Relaxed surfaces of V2CAl (P63/mmc)

Miller indices refer to the conventional cell with roughly a = 2.9 Å, c = 13.1 Å. A slab's termination, or an adsorbate's site, needn't be the most stable one. Unless it was free, the lattice is the bulk crystal's, which may come from another functional.

A (0001) slab (2 Al, 2 C and 4 V atoms), relaxed in r2SCAN with the first 3 atoms held:
8
Lattice="2.8853 0 0 -1.4426 2.4987 0 0 0 25.5205" pbc="T T F"
C 0 0 10.559
V 0 1.666 11.682
Al 1.443 0.833 13.838
Al 0 1.666 7.291
V 1.443 0.833 9.43
V 0 1.666 16.006
C 0 0 17.155
V 1.443 0.833 18.2

A (10-10) slab (10 Al, 10 C and 20 V atoms), relaxed in r2SCAN:
40
Lattice="2.8853 0 0 0 13.1165 0 0 0 27.8865" pbc="T T F"
Al 1.443 3.279 7.419
V 0 1.158 8.317
V 0 5.4 8.317
C 1.443 6.648 8.827
C 1.443 13.026 8.827
V 0 7.634 9.775
V 0 12.041 9.775
Al 0 3.279 9.887
Al 1.443 9.837 10.538
V 1.443 1.107 10.623
V 1.443 5.452 10.623
C 0 6.589 11.456
C 0 13.085 11.456
Al 1.443 3.279 12.303
V 1.443 7.692 12.294
V 1.443 11.983 12.294
V 0 1.118 13.092
V 0 5.44 13.092
Al 0 9.837 13.087
C 1.443 0 13.943
C 1.443 6.558 13.943
Al 0 3.279 14.799
V 0 7.676 14.795
V 0 11.998 14.795
V 1.443 1.133 15.592
V 1.443 5.425 15.592
Al 1.443 9.837 15.583
C 0 0.031 16.43
C 0 6.527 16.43
Al 1.443 3.279 17.348
V 1.443 7.665 17.263
V 1.443 12.01 17.263
Al 0 9.837 17.999
V 0 1.075 18.112
V 0 5.483 18.112
C 1.443 0.09 19.06
C 1.443 6.468 19.06
V 0 7.716 19.569
V 0 11.959 19.569
Al 1.443 9.837 20.467

A (10-11) slab (10 Al, 10 C and 20 V atoms), relaxed in r2SCAN with the first 15 atoms held:
40
Lattice="2.8853 0 0 1.4426 13.3524 0 0 0 27.6567" pbc="T T F"
Al 1.443 8.884 11.78
C 2.885 5.507 11.985
Al 1.443 2.13 12.189
V 1.443 13.209 12.604
V 1.443 6.455 13.013
C 2.885 11.95 13.212
V 2.885 4.092 13.411
V 1.443 10.69 13.82
Al 2.885 8.417 14.235
C 1.443 5.04 14.439
Al 2.885 1.663 14.644
V 2.885 12.741 15.058
V 2.885 5.987 15.468
C 1.443 11.482 15.666
V 1.443 3.625 15.865
Al 1.443 2.996 7.397
V 2.885 0.744 7.896
C 2.885 12.778 8.179
V 2.885 4.918 8.669
V 1.443 11.642 8.932
C 1.443 6.023 9.41
Al 2.885 9.375 9.353
Al 2.885 2.558 9.819
V 1.443 0.298 10.16
V 2.885 6.866 10.495
C 1.443 12.388 10.776
V 1.443 4.537 10.97
V 2.885 11.156 11.398
V 2.885 10.225 16.292
Al 1.443 7.926 16.679
C 2.885 4.575 16.882
Al 1.443 1.182 17.14
V 1.443 12.236 17.497
V 1.443 5.517 17.963
V 2.885 3.193 18.293
C 2.885 11.106 18.262
V 1.443 9.798 18.562
Al 2.885 7.59 19.123
C 1.443 3.954 19.438
V 2.885 5.071 20.109

A (20-21) slab (18 Al, 18 C and 36 V atoms), relaxed in r2SCAN with the first 30 atoms held:
72
Lattice="2.8853 0 0 1.4426 26.3517 0 0 0 27.4147" pbc="T T F"
Al 1.443 22.456 11.429
V 1.443 7.094 11.639
V 2.885 0.486 11.846
C 2.885 19.112 11.947
V 1.443 11.386 12.048
V 2.885 4.779 12.255
Al 1.443 15.769 12.465
C 2.885 25.641 12.569
Al 2.885 9.161 12.672
V 1.443 20.151 12.882
V 2.885 13.544 13.09
C 1.443 5.818 13.191
V 1.443 24.444 13.291
V 2.885 17.836 13.499
Al 2.885 2.475 13.709
C 1.443 12.347 13.812
Al 2.885 22.219 13.916
V 2.885 6.857 14.126
V 1.443 0.249 14.333
C 1.443 18.875 14.434
V 2.885 11.15 14.535
V 1.443 4.542 14.742
Al 2.885 15.532 14.952
C 1.443 25.404 15.056
Al 1.443 8.924 15.16
V 2.885 19.914 15.37
V 1.443 13.307 15.577
C 2.885 5.581 15.678
V 2.885 24.207 15.779
V 1.443 17.599 15.986
V 2.885 5.255 7.548
Al 1.443 16.236 7.611
C 1.443 6.429 8.114
V 2.885 14.036 8.308
C 1.443 12.747 8.702
V 2.885 18.265 8.715
Al 2.885 2.838 8.778
V 2.885 7.297 9.181
C 1.443 19.458 9.347
V 1.443 0.69 9.544
V 2.885 11.679 9.557
V 1.443 5.014 9.729
C 1.443 25.768 9.965
Al 1.443 9.416 10.129
Al 2.885 15.997 10.061
V 2.885 20.34 10.391
V 1.443 13.766 10.602
C 2.885 6.053 10.716
V 2.885 24.71 10.827
V 1.443 18.084 11.01
Al 1.443 2.733 11.237
C 2.885 12.567 11.332
Al 1.443 2.233 16.263
C 2.885 12.129 16.29
Al 1.443 21.981 16.32
V 1.443 6.615 16.614
V 1.443 26.308 16.817
V 1.443 10.929 17.017
C 2.885 18.535 17.014
V 2.885 4.364 17.247
Al 1.443 15.259 17.435
Al 2.885 8.706 17.563
V 1.443 19.698 17.665
C 2.885 25.24 17.673
V 2.885 13.039 18.063
V 1.443 23.951 18.07
C 1.443 5.253 18.287
Al 2.885 21.741 18.756
V 2.885 6.446 18.916
C 1.443 11.972 18.914
V 2.885 10.684 19.313
Al 1.443 8.48 20.009
